Relaxed surfaces of Ba8B12S7 (P4/mmm)

Miller indices refer to the conventional cell with roughly a = 4.4 Å, c = 29.3 Å. A slab's termination, or an adsorbate's site, needn't be the most stable one. Unless it was free, the lattice is the bulk crystal's, which may come from another functional.

A (001) slab (12 B, 8 Ba and 7 S atoms), relaxed in r2SCAN+rVV10 with the first 16 atoms held:
27
Lattice="4.3694 0 0 0 4.3694 0 0 0 42.0825" pbc="T T F"
B 0 0 12.197
Ba 2.185 2.185 13.066
B 0 0 13.936
B 1.287 0 15.178
B 3.082 0 15.178
B 0 1.287 15.178
B 0 3.082 15.178
B 0 0 16.367
Ba 2.185 2.185 17.577
S 0 0 18.233
S 2.185 2.185 21.145
Ba 0 0 21.265
Ba 2.185 2.185 24.419
S 0 0 24.454
Ba 0 0 27.664
S 2.185 2.185 27.664
S 0 0 7.865
Ba 2.185 2.185 8.675
B 0 0 9.739
B 1.284 0 10.951
B 3.086 0 10.951
B 0 1.284 10.951
B 0 3.086 10.951
S 0 0 30.911
Ba 2.185 2.185 30.897
Ba 0 0 34.092
S 2.185 2.185 34.073

A (111) slab (48 B, 32 Ba and 28 S atoms), relaxed in r2SCAN+rVV10 with the first 41 atoms held:
108
Lattice="6.1792 0 0 3.0896 29.3584 0 0 0 27.834" pbc="T T F"
B 4 26.512 11.747
B 8.359 26.512 11.747
S 3.09 7.384 11.914
Ba 6.179 7.503 11.927
B 0.91 1.354 12.192
B 5.269 1.354 12.192
Ba 3.09 10.64 12.259
S 6.179 10.674 12.262
S 3.09 13.866 12.6
Ba 6.179 13.866 12.6
Ba 3.09 17.093 12.942
S 6.179 17.059 12.938
B 5.269 26.379 13.009
B 7.09 26.379 13.009
Ba 6.179 20.23 13.274
S 3.09 20.349 13.286
B 2.179 1.22 13.453
B 4 1.22 13.453
S 6.179 23.245 13.593
Ba 3.09 23.897 13.662
B 6.179 25.101 13.789
B 6.179 27.518 14.045
Ba 3.09 28.383 14.136
B 6.179 29.248 14.228
B 3.09 2.307 14.484
Ba 6.179 3.51 14.611
S 3.09 4.162 14.68
B 5.269 26.187 14.819
B 7.09 26.187 14.819
S 6.179 7.059 14.987
Ba 3.09 7.178 14.999
B 2.179 1.029 15.264
B 4 1.029 15.264
S 3.09 10.349 15.335
Ba 6.179 10.315 15.331
Ba 3.09 13.541 15.673
S 6.179 13.541 15.673
S 3.09 16.734 16.011
Ba 6.179 16.768 16.014
B 4 26.054 16.081
B 8.359 26.054 16.081
S 3.09 4.562 8.041
Ba 3.09 28.95 8.151
B 6.179 28.251 8.295
B 3.09 0.528 8.444
B 3.09 2.804 8.534
Ba 6.179 4.193 8.536
S 6.179 7.522 8.774
Ba 3.09 7.728 8.813
B 5.379 26.97 9.014
B 6.98 26.97 9.014
S 3.09 10.871 9.105
Ba 6.179 10.93 9.103
B 2.136 1.679 9.263
B 4.043 1.679 9.263
S 6.179 14.088 9.433
Ba 3.09 14.161 9.459
S 3.09 17.317 9.793
Ba 6.179 17.392 9.776
B 3.984 26.722 9.97
B 8.375 26.722 9.97
Ba 3.09 20.525 10.175
S 6.179 20.524 10.15
B 0.89 1.534 10.421
B 5.29 1.534 10.421
S 3.09 23.573 10.501
Ba 6.179 24.304 10.512
B 3.09 25.415 10.721
B 3.09 27.851 11.024
B 6.179 0.206 11.215
Ba 6.179 28.746 11.27
B 6.179 2.632 11.447
Ba 3.09 3.783 11.545
S 6.179 4.488 11.58
Ba 3.09 19.876 16.433
B 0.919 0.923 16.459
B 5.26 0.923 16.459
S 6.179 20.023 16.484
S 3.09 22.911 16.684
Ba 6.179 23.356 16.68
B 3.09 24.774 16.812
B 3.09 27.212 17.089
Ba 6.179 27.936 17.224
B 3.09 28.945 17.235
B 6.179 2.047 17.462
Ba 3.09 3.441 17.72
S 6.179 3.891 17.681
B 3.997 25.868 17.857
B 8.362 25.868 17.857
S 3.09 6.792 18.122
Ba 6.179 6.914 18.117
B 0.901 0.771 18.257
B 5.278 0.771 18.257
Ba 3.09 10.023 18.506
S 6.179 10.039 18.462
S 3.09 13.204 18.816
Ba 6.179 13.239 18.823
B 5.319 25.442 18.798
B 7.039 25.442 18.798
B 2.311 0.793 19.043
B 3.868 0.793 19.043
S 6.179 16.406 19.149
Ba 3.09 16.441 19.193
S 3.09 19.615 19.515
Ba 6.179 19.596 19.587
B 6.179 24.328 19.561
Ba 3.09 23.364 19.784
S 6.179 22.651 20.291

A (112) slab (48 B, 32 Ba and 28 S atoms), relaxed in r2SCAN+rVV10 with the first 42 atoms held:
108
Lattice="6.1792 0 0 0 29.8422 0 0 0 27.6174" pbc="T T F"
B 2.179 25.668 11.556
B 4 25.668 11.556
B 3.09 1.31 11.786
S 0 16.143 11.767
Ba 3.09 16.176 11.775
Ba 0 2.494 12.037
S 3.09 3.135 12.173
Ba 0 19.262 12.428
B 2.179 29.8 12.431
B 4 29.8 12.431
S 3.09 19.379 12.453
S 0 5.985 12.776
Ba 3.09 6.102 12.8
B 0.91 25.406 12.798
B 5.269 25.406 12.798
S 0 22.229 13.056
Ba 3.09 22.87 13.191
B 0 24.054 13.442
Ba 0 9.188 13.454
S 3.09 9.221 13.461
B 0.91 29.538 13.672
B 5.269 29.538 13.672
B 0 26.432 13.945
S 0 12.362 14.125
Ba 3.09 12.362 14.125
Ba 3.09 27.283 14.125
B 0 28.134 14.306
B 0.91 25.029 14.579
B 5.269 25.029 14.579
B 0 0.67 14.809
Ba 0 15.536 14.797
S 3.09 15.503 14.79
Ba 3.09 1.854 15.059
S 0 2.495 15.195
Ba 3.09 18.622 15.45
S 0 18.739 15.475
B 0.91 29.161 15.453
B 5.269 29.161 15.453
S 3.09 5.345 15.798
Ba 0 5.462 15.823
B 2.179 24.766 15.82
B 4 24.766 15.82
Ba 3.09 13.999 7.921
S 0 14.002 7.96
Ba 3.09 28.456 8.227
B 0 27.746 8.296
S 0 3.576 8.639
B 0 29.354 8.613
S 3.09 16.909 8.7
Ba 0 17.001 8.689
B 0 1.775 8.941
B 0.8 26.398 8.885
B 5.38 26.398 8.885
Ba 3.09 3.138 9.095
Ba 3.09 19.976 9.391
S 0 20.109 9.381
B 0.952 0.577 9.544
B 5.228 0.577 9.544
S 3.09 6.435 9.658
Ba 0 6.614 9.717
B 2.196 26.064 9.812
B 3.984 26.064 9.812
S 3.09 22.893 10.017
Ba 0 23.558 10.09
S 0 9.671 10.375
Ba 3.09 9.701 10.364
B 3.09 24.692 10.424
B 2.196 0.313 10.682
B 3.984 0.313 10.682
S 3.09 12.9 10.839
Ba 0 12.943 10.87
B 3.09 27.077 10.975
Ba 0 27.938 11.311
B 3.09 28.759 11.338
S 3.09 21.578 16.088
Ba 0 22.05 16.125
B 3.09 23.416 16.411
B 2.17 28.916 16.63
B 4.009 28.916 16.63
S 0 8.603 16.706
Ba 3.09 8.657 16.705
B 3.09 25.805 16.941
Ba 0 26.51 17.144
Ba 0 11.839 17.21
S 3.09 11.83 17.175
B 3.09 27.506 17.26
B 2.183 24.391 17.565
B 3.997 24.391 17.565
B 3.09 0.074 17.747
S 0 14.914 17.893
Ba 3.09 14.96 17.927
Ba 0 1.398 18.119
S 3.09 1.872 18.158
B 2.187 28.568 18.402
B 3.992 28.568 18.402
S 3.09 18.096 18.516
B 0.86 23.874 18.46
B 5.319 23.874 18.46
Ba 0 18.046 18.569
S 0 4.643 18.881
Ba 3.09 4.769 18.868
B 0 22.689 19.107
Ba 3.09 21.691 19.218
B 0.779 28.501 19.192
B 5.4 28.501 19.192
S 3.09 7.703 19.635
Ba 0 7.585 19.673
S 0 20.954 19.681

A (110) slab (48 B, 32 Ba and 28 S atoms), relaxed in r2SCAN+rVV10 with the first 31 atoms held:
108
Lattice="6.1792 0 0 0 29.1954 0 0 0 27.2481" pbc="T T F"
B 2.179 2.112 11.9
B 4 2.112 11.9
B 2.179 27.084 11.9
B 4 27.084 11.9
B 0.91 2.112 13.169
B 5.269 2.112 13.169
B 0.91 27.084 13.169
B 5.269 27.084 13.169
Ba 3.09 0 14.079
B 0 0.87 14.079
B 0 3.301 14.079
Ba 3.09 4.511 14.079
S 0 5.166 14.079
S 3.09 8.079 14.079
Ba 0 8.199 14.079
S 0 11.387 14.079
Ba 3.09 11.353 14.079
Ba 0 14.598 14.079
S 3.09 14.598 14.079
S 0 17.808 14.079
Ba 3.09 17.842 14.079
Ba 0 20.996 14.079
S 3.09 21.116 14.079
S 0 24.029 14.079
Ba 3.09 24.685 14.079
B 0 25.895 14.079
B 0 28.326 14.079
B 0.91 2.112 14.99
B 5.269 2.112 14.99
B 0.91 27.084 14.99
B 5.269 27.084 14.99
S 0 4.86 7.457
S 0 24.336 7.457
S 0 11.312 7.709
Ba 3.09 11.309 7.691
Ba 0 14.598 7.699
S 3.09 14.598 7.69
S 0 17.884 7.709
Ba 3.09 17.886 7.691
S 3.09 7.956 7.77
Ba 0 8.078 7.757
Ba 0 21.117 7.757
S 3.09 21.239 7.77
Ba 3.09 4.508 7.969
Ba 3.09 24.688 7.969
Ba 3.09 0 8.084
B 0 3.156 8.141
B 0 26.039 8.141
B 0 0.875 8.258
B 0 28.321 8.258
B 0.984 2.076 8.906
B 5.195 2.076 8.906
B 0.984 27.119 8.906
B 5.195 27.119 8.906
B 2.205 2.096 10.116
B 3.975 2.096 10.116
B 2.205 27.099 10.116
B 3.975 27.099 10.116
S 0 8.046 10.835
S 3.09 11.38 10.822
S 0 14.598 10.821
S 3.09 17.816 10.822
S 0 21.15 10.835
Ba 3.09 8.198 10.907
Ba 0 11.345 10.861
Ba 3.09 14.598 10.856
Ba 0 17.85 10.861
Ba 3.09 20.997 10.907
B 3.09 3.299 11.027
Ba 0 4.437 10.966
S 3.09 5.161 10.958
S 3.09 24.035 10.958
Ba 0 24.758 10.966
B 3.09 25.897 11.027
Ba 0 0 11.103
B 3.09 0.863 11.057
B 3.09 28.332 11.057
B 2.174 2.13 16.189
B 4.005 2.13 16.189
B 2.174 27.066 16.189
B 4.005 27.066 16.189
Ba 0 0 17.04
B 3.09 0.868 17.082
B 3.09 3.342 17.079
S 3.09 5.199 17.108
S 3.09 23.996 17.108
B 3.09 25.854 17.079
B 3.09 28.327 17.082
Ba 0 4.732 17.187
S 0 8.157 17.206
Ba 3.09 8.239 17.202
S 3.09 11.405 17.202
S 0 14.598 17.22
Ba 3.09 14.598 17.234
S 3.09 17.79 17.202
S 0 21.038 17.206
Ba 3.09 20.956 17.202
Ba 0 24.463 17.187
Ba 0 11.373 17.258
Ba 0 17.823 17.258
B 2.193 2.149 17.998
B 3.987 2.149 17.998
B 2.193 27.047 17.998
B 3.987 27.047 17.998
B 0.779 2.236 18.795
B 5.4 2.236 18.795
B 0.779 26.959 18.795
B 5.4 26.959 18.795

A (113) slab (48 B, 32 Ba and 28 S atoms), relaxed in r2SCAN+rVV10 with the first 42 atoms held:
108
Lattice="6.1792 0 0 3.0896 30.6314 0 0 0 27.5886" pbc="T T F"
Ba 3.09 8.951 11.835
S 6.179 8.984 11.846
Ba 3.09 19.077 11.809
S 6.179 19.191 11.845
B 3.09 0.341 12.344
Ba 6.179 1.494 12.71
S 3.09 21.968 12.726
S 3.09 12.044 12.817
Ba 6.179 12.044 12.817
B 4 25.154 12.783
B 8.359 25.154 12.783
S 3.09 2.119 12.908
Ba 6.179 22.593 12.925
B 5.269 29.564 12.852
B 7.09 29.564 12.852
B 3.09 23.746 13.291
S 6.179 4.896 13.79
Ba 3.09 5.01 13.826
Ba 3.09 15.136 13.799
S 6.179 15.103 13.789
B 3.09 26.063 14.026
B 4 29.18 14.061
B 8.359 29.18 14.061
Ba 6.179 26.892 14.29
B 4 24.604 14.518
B 8.359 24.604 14.518
B 3.09 27.721 14.553
S 3.09 8.049 14.791
Ba 6.179 8.016 14.78
Ba 6.179 18.142 14.753
S 3.09 18.257 14.79
B 3.09 30.038 15.288
Ba 3.09 0.56 15.654
S 6.179 21.033 15.671
B 5.269 24.22 15.728
B 7.09 24.22 15.728
Ba 3.09 11.109 15.762
S 6.179 11.109 15.762
B 4 28.629 15.796
B 8.359 28.629 15.796
S 6.179 1.185 15.853
Ba 3.09 21.658 15.87
Ba 3.09 7.14 7.827
S 6.179 7.194 7.863
B 0.804 0.277 8.341
B 5.376 0.277 8.341
Ba 6.179 28.644 8.437
B 3.09 27.783 8.495
B 3.09 29.459 8.748
Ba 6.179 10.067 8.837
S 3.09 10.029 8.868
Ba 6.179 20.158 8.912
S 3.09 20.45 8.969
B 3.978 26.573 9.007
B 8.38 26.573 9.007
B 6.179 1.248 9.481
Ba 3.09 2.37 9.76
Ba 3.09 13.049 9.82
S 6.179 13.102 9.821
S 6.179 22.898 9.805
Ba 3.09 23.472 9.911
B 5.258 26.013 9.924
B 7.1 26.013 9.924
S 6.179 3.013 9.979
B 3.957 30.413 10.058
B 8.402 30.413 10.058
B 6.179 24.639 10.406
S 3.09 5.787 10.601
Ba 6.179 5.963 10.726
S 3.09 16.035 10.839
Ba 6.179 16.04 10.847
B 5.279 30.076 11.146
B 7.079 30.076 11.146
B 6.179 26.958 11.167
Ba 3.09 27.826 11.535
B 5.273 25.5 11.641
B 7.086 25.5 11.641
B 6.179 28.623 11.647
B 6.179 22.822 16.203
S 3.09 4.03 16.723
Ba 6.179 4.086 16.791
B 6.179 25.147 16.928
B 5.322 28.305 16.872
B 7.036 28.305 16.872
S 3.09 14.235 16.985
Ba 6.179 14.279 17.002
Ba 3.09 25.937 17.316
B 5.289 23.687 17.44
B 7.07 23.687 17.44
B 6.179 26.787 17.41
Ba 3.09 6.984 17.796
S 6.179 7.027 17.777
Ba 3.09 17.358 17.759
S 6.179 17.527 17.811
B 6.179 29.222 18.195
B 3.891 23.246 18.295
B 8.468 23.246 18.295
Ba 3.09 29.996 18.519
B 5.383 27.764 18.577
B 6.975 27.764 18.577
S 3.09 0.339 18.748
S 3.09 10.039 18.75
Ba 6.179 10.027 18.735
Ba 6.179 20.845 18.768
B 3.09 21.932 18.865
S 3.09 20.171 19.195
Ba 3.09 12.878 19.811
S 6.179 12.92 19.763

A (113) slab (48 B, 32 Ba and 28 S atoms), relaxed in r2SCAN+rVV10 with the first 44 atoms held:
108
Lattice="6.1792 0 0 3.0896 30.6314 0 0 0 27.0813" pbc="T T F"
S 3.09 13.913 11.318
Ba 6.179 13.913 11.318
B 4 27.024 11.284
B 8.359 27.024 11.284
B 2.179 0.802 11.353
B 4 0.802 11.353
S 3.09 3.989 11.409
Ba 6.179 24.463 11.426
B 3.09 25.616 11.792
S 6.179 6.766 12.291
Ba 3.09 6.88 12.327
Ba 3.09 17.006 12.3
S 6.179 16.973 12.29
B 3.09 27.933 12.528
B 0.91 0.418 12.562
B 5.269 0.418 12.562
Ba 6.179 28.762 12.791
B 4 26.473 13.019
B 8.359 26.473 13.019
B 3.09 29.591 13.054
S 3.09 9.919 13.292
Ba 6.179 9.886 13.281
Ba 6.179 20.012 13.255
S 3.09 20.126 13.291
B 6.179 1.276 13.79
Ba 3.09 2.429 14.156
S 6.179 22.903 14.172
B 5.269 26.089 14.229
B 7.09 26.089 14.229
Ba 3.09 12.978 14.263
S 6.179 12.978 14.263
B 4 30.499 14.297
B 8.359 30.499 14.297
S 6.179 3.054 14.354
Ba 3.09 23.528 14.371
B 6.179 24.681 14.737
S 3.09 5.831 15.236
S 3.09 16.038 15.235
Ba 6.179 16.071 15.245
Ba 6.179 5.945 15.272
B 6.179 26.998 15.472
B 5.269 30.115 15.507
B 7.09 30.115 15.507
Ba 3.09 27.827 15.736
S 6.179 4.907 7.979
B 6.179 3.148 8.3
Ba 3.09 4.178 8.332
S 6.179 24.695 8.323
Ba 3.09 15.116 8.393
S 6.179 15.123 8.427
B 5.383 27.899 8.504
B 6.975 27.899 8.504
Ba 3.09 25.664 8.55
B 0.799 1.817 8.833
B 5.38 1.817 8.833
B 6.179 26.44 8.88
S 3.09 7.648 9.284
Ba 6.179 7.783 9.32
S 3.09 17.994 9.296
Ba 6.179 18.069 9.29
B 2.202 1.35 9.653
B 3.978 1.35 9.653
B 6.179 28.875 9.671
Ba 3.09 29.73 9.77
B 5.322 27.354 10.206
B 7.036 27.354 10.206
B 6.179 30.513 10.151
Ba 3.09 10.742 10.291
S 6.179 10.755 10.323
Ba 3.09 20.95 10.299
S 6.179 21.049 10.379
B 3.09 2.199 10.893
S 3.09 23.855 11.167
Ba 6.179 3.466 11.333
B 5.275 25.556 15.943
B 7.083 25.556 15.943
B 6.179 28.663 15.972
Ba 3.09 19.053 16.349
S 6.179 8.931 16.462
Ba 3.09 8.96 16.45
S 6.179 19.25 16.477
B 3.09 0.365 16.717
B 3.959 25.22 17.049
B 8.4 25.22 17.049
S 3.09 21.999 17.094
Ba 6.179 1.498 17.178
S 3.09 12.015 17.229
B 5.261 29.622 17.23
B 7.097 29.622 17.23
S 3.09 2.116 17.283
Ba 6.179 12.045 17.255
Ba 6.179 22.627 17.31
B 3.09 23.754 17.615
S 6.179 4.764 18.228
Ba 3.09 4.922 18.226
S 6.179 15.031 18.228
B 3.97 29.092 18.176
B 8.389 29.092 18.176
Ba 3.09 14.987 18.262
B 3.09 26.173 18.381
Ba 6.179 26.988 18.689
B 3.09 27.853 18.666
B 3.893 24.715 18.761
B 8.465 24.715 18.761
S 3.09 17.87 19.224
Ba 6.179 7.61 19.312
S 3.09 7.758 19.303
Ba 6.179 17.915 19.259

A (112) slab (48 B, 32 Ba and 28 S atoms), relaxed in r2SCAN+rVV10 with the first 38 atoms held:
108
Lattice="6.1792 0 0 0 29.8422 0 0 0 27.6792" pbc="T T F"
B 0.91 26.308 11.829
B 5.269 26.308 11.829
Ba 0 16.816 12.048
S 3.09 16.782 12.041
B 0 1.95 12.059
Ba 3.09 3.133 12.31
S 0 3.775 12.446
B 0.91 0.598 12.704
B 5.269 0.598 12.704
Ba 3.09 19.902 12.701
S 0 20.019 12.726
S 3.09 6.625 13.049
Ba 0 6.742 13.074
B 2.179 26.045 13.071
B 4 26.045 13.071
S 3.09 22.869 13.329
Ba 0 23.51 13.465
Ba 3.09 9.828 13.727
S 0 9.861 13.734
B 3.09 24.694 13.715
B 2.179 0.335 13.945
B 4 0.335 13.945
B 3.09 27.072 14.219
Ba 0 13.002 14.399
S 3.09 13.002 14.399
Ba 0 27.923 14.399
B 3.09 28.774 14.579
B 2.179 25.668 14.852
B 4 25.668 14.852
B 3.09 1.31 15.082
S 0 16.143 15.063
Ba 3.09 16.176 15.07
Ba 0 2.494 15.333
S 3.09 3.135 15.468
Ba 0 19.262 15.724
S 3.09 19.379 15.748
B 2.179 29.8 15.727
B 4 29.8 15.727
B 2.288 1.48 8.076
B 3.892 1.48 8.076
Ba 0 14.634 8.195
S 3.09 14.651 8.23
Ba 0 29.08 8.402
B 3.09 0.071 8.685
B 3.09 28.267 8.654
S 0 17.55 8.974
Ba 3.09 17.634 8.956
B 3.09 2.561 9.122
B 2.305 26.892 9.171
B 3.874 26.892 9.171
Ba 0 3.722 9.271
S 3.09 4.374 9.407
Ba 0 20.599 9.656
S 3.09 20.751 9.662
B 2.221 1.186 9.857
B 3.958 1.186 9.857
S 0 7.215 9.953
Ba 3.09 7.358 10.022
B 0.883 26.664 10.077
B 5.296 26.664 10.077
S 0 23.507 10.316
Ba 3.09 24.126 10.352
Ba 0 10.373 10.638
S 3.09 10.408 10.687
B 0 25.302 10.715
B 0.901 0.952 10.959
B 5.278 0.952 10.959
S 0 13.595 11.133
Ba 3.09 13.601 11.148
B 0 27.704 11.233
Ba 3.09 28.563 11.567
B 0 29.396 11.586
B 0.912 25.396 16.005
B 5.267 25.396 16.005
S 0 6.045 16.163
Ba 3.09 6.124 16.167
S 0 22.204 16.337
Ba 3.09 22.708 16.355
B 0 24.049 16.626
B 0.865 29.567 16.832
B 5.315 29.567 16.832
Ba 0 9.302 17.001
S 3.09 9.263 17.029
B 0 26.422 17.136
S 0 12.509 17.468
Ba 3.09 12.487 17.485
Ba 3.09 27.257 17.5
B 0 28.101 17.482
B 0.897 25.023 17.767
B 5.282 25.023 17.767
B 0 0.722 18.048
Ba 0 15.613 18.195
S 3.09 15.595 18.183
Ba 3.09 1.853 18.367
S 0 2.499 18.476
B 2.274 24.602 18.647
B 3.906 24.602 18.647
B 0.796 29.166 18.573
B 5.383 29.166 18.573
Ba 3.09 18.695 18.823
S 0 18.828 18.82
S 3.09 5.203 19.192
Ba 0 5.391 19.188
B 3.09 23.366 19.327
Ba 0 22.347 19.424
S 0 8.329 19.944
S 3.09 21.671 19.929
Ba 3.09 8.18 19.968

A (112) slab (48 B, 32 Ba and 28 S atoms), relaxed in r2SCAN+rVV10:
108
Lattice="6.1792 0 0 0 29.8422 0 0 0 27.5675" pbc="T T F"
Ba 3.09 7.691 7.697
S 0 7.756 7.747
S 0 23.511 8.16
B 0.796 26.717 8.158
B 5.384 26.717 8.158
Ba 3.09 24.508 8.338
Ba 0 10.732 8.402
S 3.09 10.672 8.434
B 0 25.282 8.631
B 0.796 0.958 9.065
B 5.384 0.958 9.065
Ba 3.09 13.782 9.142
S 0 13.825 9.172
B 0 27.742 9.278
Ba 3.09 28.638 9.293
B 0 29.394 9.649
S 3.09 16.838 9.889
Ba 0 16.91 9.878
B 0.857 26.275 9.898
B 5.322 26.275 9.898
B 0 2.024 10.117
Ba 3.09 3.132 10.216
S 0 3.818 10.453
S 3.09 6.613 10.601
Ba 3.09 19.852 10.615
Ba 0 6.833 10.711
S 0 19.987 10.702
B 0.864 0.606 10.827
B 5.315 0.606 10.827
B 2.191 26.051 10.992
B 3.988 26.051 10.992
S 3.09 22.887 11.065
Ba 0 23.386 11.258
S 0 9.939 11.483
Ba 3.09 9.896 11.475
B 3.09 24.686 11.582
B 2.192 0.346 11.919
B 3.987 0.346 11.919
B 3.09 27.069 12.132
Ba 0 13.048 12.228
S 3.09 13.021 12.187
Ba 0 27.921 12.355
B 3.09 28.78 12.517
B 2.184 25.644 12.727
B 3.995 25.644 12.727
B 3.09 1.326 13.032
S 0 16.154 12.955
Ba 3.09 16.161 12.971
Ba 0 2.549 13.3
S 3.09 3.161 13.347
Ba 0 19.217 13.716
S 3.09 19.326 13.664
B 2.187 29.817 13.665
B 3.993 29.817 13.665
S 0 6.038 13.904
Ba 3.09 6.147 13.851
B 0.903 25.389 13.902
B 5.276 25.389 13.902
S 0 22.203 14.221
Ba 3.09 22.815 14.268
B 0 24.038 14.536
Ba 0 9.203 14.596
S 3.09 9.21 14.612
B 0.905 29.562 14.84
B 5.274 29.562 14.84
B 0 26.426 15.05
Ba 3.09 27.285 15.213
Ba 3.09 12.316 15.34
S 0 12.343 15.38
B 0 28.137 15.436
B 0.898 25.018 15.648
B 5.281 25.018 15.648
B 0 0.678 15.985
S 3.09 15.425 16.084
Ba 0 15.468 16.093
Ba 3.09 1.978 16.309
S 0 2.477 16.503
B 0.899 29.155 16.575
B 5.281 29.155 16.575
B 2.226 24.758 16.74
B 3.954 24.758 16.74
S 3.09 5.377 16.865
Ba 3.09 18.531 16.857
Ba 0 5.512 16.953
S 0 18.75 16.966
S 3.09 21.546 17.114
Ba 0 22.232 17.352
B 3.09 23.34 17.45
S 0 8.526 17.678
Ba 3.09 8.454 17.69
B 2.232 28.931 17.669
B 3.947 28.931 17.669
B 3.09 25.812 17.919
Ba 0 26.569 18.275
B 3.09 27.464 18.289
S 3.09 11.539 18.395
Ba 0 11.582 18.426
B 2.294 24.406 18.502
B 3.885 24.406 18.502
B 3.09 0.082 18.937
S 0 14.692 19.133
Ba 0 0.856 19.229
Ba 3.09 14.632 19.165
S 3.09 1.853 19.407
B 2.294 28.489 19.409
B 3.885 28.489 19.409
S 3.09 17.608 19.82
Ba 0 17.673 19.871

A (110) slab (48 B, 32 Ba and 28 S atoms), relaxed in r2SCAN+rVV10:
108
Lattice="6.1792 0 0 0 29.1954 0 0 0 26.8895" pbc="T T F"
B 2.293 2.097 8.137
B 3.886 2.097 8.137
B 2.293 27.098 8.137
B 3.886 27.098 8.137
S 0 8.093 8.708
Ba 3.09 8.245 8.736
Ba 0 11.36 8.653
S 3.09 11.401 8.708
S 0 14.598 8.672
Ba 3.09 14.598 8.679
Ba 0 17.836 8.653
S 3.09 17.794 8.708
Ba 3.09 20.951 8.736
S 0 21.103 8.708
Ba 0 0 8.82
Ba 0 4.531 8.798
S 3.09 5.204 8.841
S 3.09 23.992 8.841
Ba 0 24.664 8.798
B 3.09 3.369 8.924
B 3.09 25.826 8.924
B 3.09 0.852 9.012
B 3.09 28.344 9.012
B 2.225 2.142 9.932
B 3.954 2.142 9.932
B 2.225 27.053 9.932
B 3.954 27.053 9.932
B 0.898 2.124 11.056
B 5.281 2.124 11.056
B 0.898 27.071 11.056
B 5.281 27.071 11.056
S 3.09 8.13 11.842
Ba 0 8.227 11.847
S 0 11.4 11.801
Ba 0 14.598 11.828
S 3.09 14.598 11.827
S 0 17.796 11.801
Ba 0 20.968 11.847
S 3.09 21.066 11.842
B 0 0.876 11.942
B 0 3.318 11.937
Ba 3.09 4.553 11.918
S 0 5.184 11.868
Ba 3.09 11.378 11.854
Ba 3.09 17.817 11.854
S 0 24.012 11.868
Ba 3.09 24.642 11.918
B 0 25.877 11.937
B 0 28.319 11.942
Ba 3.09 0 11.975
B 0.904 2.131 12.842
B 5.275 2.131 12.842
B 0.904 27.065 12.842
B 5.275 27.065 12.842
B 2.185 2.131 14.048
B 3.994 2.131 14.048
B 2.185 27.065 14.048
B 3.994 27.065 14.048
Ba 0 0 14.915
B 3.09 0.876 14.947
B 3.09 28.319 14.947
B 3.09 3.318 14.953
Ba 0 4.553 14.971
S 3.09 5.184 15.022
S 0 8.13 15.047
Ba 3.09 8.227 15.042
Ba 0 11.378 15.035
Ba 0 17.817 15.035
Ba 3.09 20.968 15.042
S 0 21.066 15.047
S 3.09 24.012 15.022
Ba 0 24.642 14.971
B 3.09 25.877 14.953
S 3.09 11.4 15.088
S 0 14.598 15.063
Ba 3.09 14.598 15.062
S 3.09 17.796 15.088
B 2.192 2.124 15.834
B 3.988 2.124 15.834
B 2.192 27.071 15.834
B 3.988 27.071 15.834
B 0.865 2.142 16.957
B 5.315 2.142 16.957
B 0.865 27.053 16.957
B 5.315 27.053 16.957
B 0 0.852 17.877
B 0 28.344 17.877
B 0 3.369 17.966
S 0 5.204 18.048
S 0 23.992 18.048
B 0 25.826 17.966
Ba 3.09 0 18.069
Ba 3.09 4.531 18.091
Ba 3.09 24.664 18.091
S 3.09 8.093 18.182
Ba 0 8.245 18.153
S 0 11.401 18.182
Ba 3.09 11.36 18.236
Ba 0 14.598 18.211
S 3.09 14.598 18.218
S 0 17.794 18.182
Ba 3.09 17.836 18.236
Ba 0 20.951 18.153
S 3.09 21.103 18.182
B 0.797 2.097 18.752
B 5.383 2.097 18.752
B 0.797 27.098 18.752
B 5.383 27.098 18.752

A (100) slab (36 B, 24 Ba and 21 S atoms), relaxed in r2SCAN+rVV10 with the first 27 atoms held:
81
Lattice="4.3694 0 0 0 29.1954 0 0 0 28.0108" pbc="T T F"
Ba 2.185 0 12.269
Ba 2.185 4.511 12.269
S 2.185 8.079 12.269
Ba 2.185 11.353 12.269
S 2.185 14.598 12.269
Ba 2.185 17.842 12.269
S 2.185 21.116 12.269
Ba 2.185 24.685 12.269
B 0 2.112 13.167
B 0 27.084 13.167
B 0 0.87 14.454
B 1.287 2.112 14.454
B 3.082 2.112 14.454
B 0 3.301 14.454
S 0 5.166 14.454
Ba 0 8.199 14.454
S 0 11.387 14.454
Ba 0 14.598 14.454
S 0 17.808 14.454
Ba 0 20.996 14.454
S 0 24.029 14.454
B 0 25.895 14.454
B 1.287 27.084 14.454
B 3.082 27.084 14.454
B 0 28.326 14.454
B 0 2.112 15.741
B 0 27.084 15.741
S 2.185 14.598 7.728
S 2.185 8.019 7.806
Ba 2.185 11.33 7.753
Ba 2.185 17.866 7.753
S 2.185 21.176 7.806
Ba 2.185 0 8.036
Ba 2.185 4.632 8.046
Ba 2.185 24.564 8.046
B 0 2.151 8.839
B 0 27.044 8.839
S 0 11.386 9.842
Ba 0 14.598 9.844
S 0 17.81 9.842
Ba 0 8.202 9.909
Ba 0 20.994 9.909
B 0 0.881 10.12
B 1.285 2.123 10.125
B 3.085 2.123 10.125
B 0 3.298 10.139
S 0 5.174 10.104
S 0 24.021 10.104
B 0 25.897 10.139
B 1.285 27.072 10.125
B 3.085 27.072 10.125
B 0 28.315 10.12
B 0 2.113 11.415
B 0 27.083 11.415
Ba 2.185 0 16.57
Ba 2.185 4.584 16.718
Ba 2.185 24.612 16.718
S 2.185 8.175 16.819
Ba 2.185 11.405 16.822
Ba 2.185 17.791 16.822
S 2.185 21.021 16.819
S 2.185 14.598 16.859
B 0 2.19 17.487
B 0 27.006 17.487
B 0 0.84 18.629
B 0 28.356 18.629
B 1.331 2.151 18.67
B 3.038 2.151 18.67
B 0 3.453 18.715
B 0 25.743 18.715
B 1.331 27.044 18.67
B 3.038 27.044 18.67
S 0 5.277 18.809
S 0 23.918 18.809
Ba 0 8.318 18.867
S 0 11.432 18.948
S 0 17.763 18.948
Ba 0 20.877 18.867
Ba 0 14.598 18.963
B 0 2.108 19.637
B 0 27.087 19.637
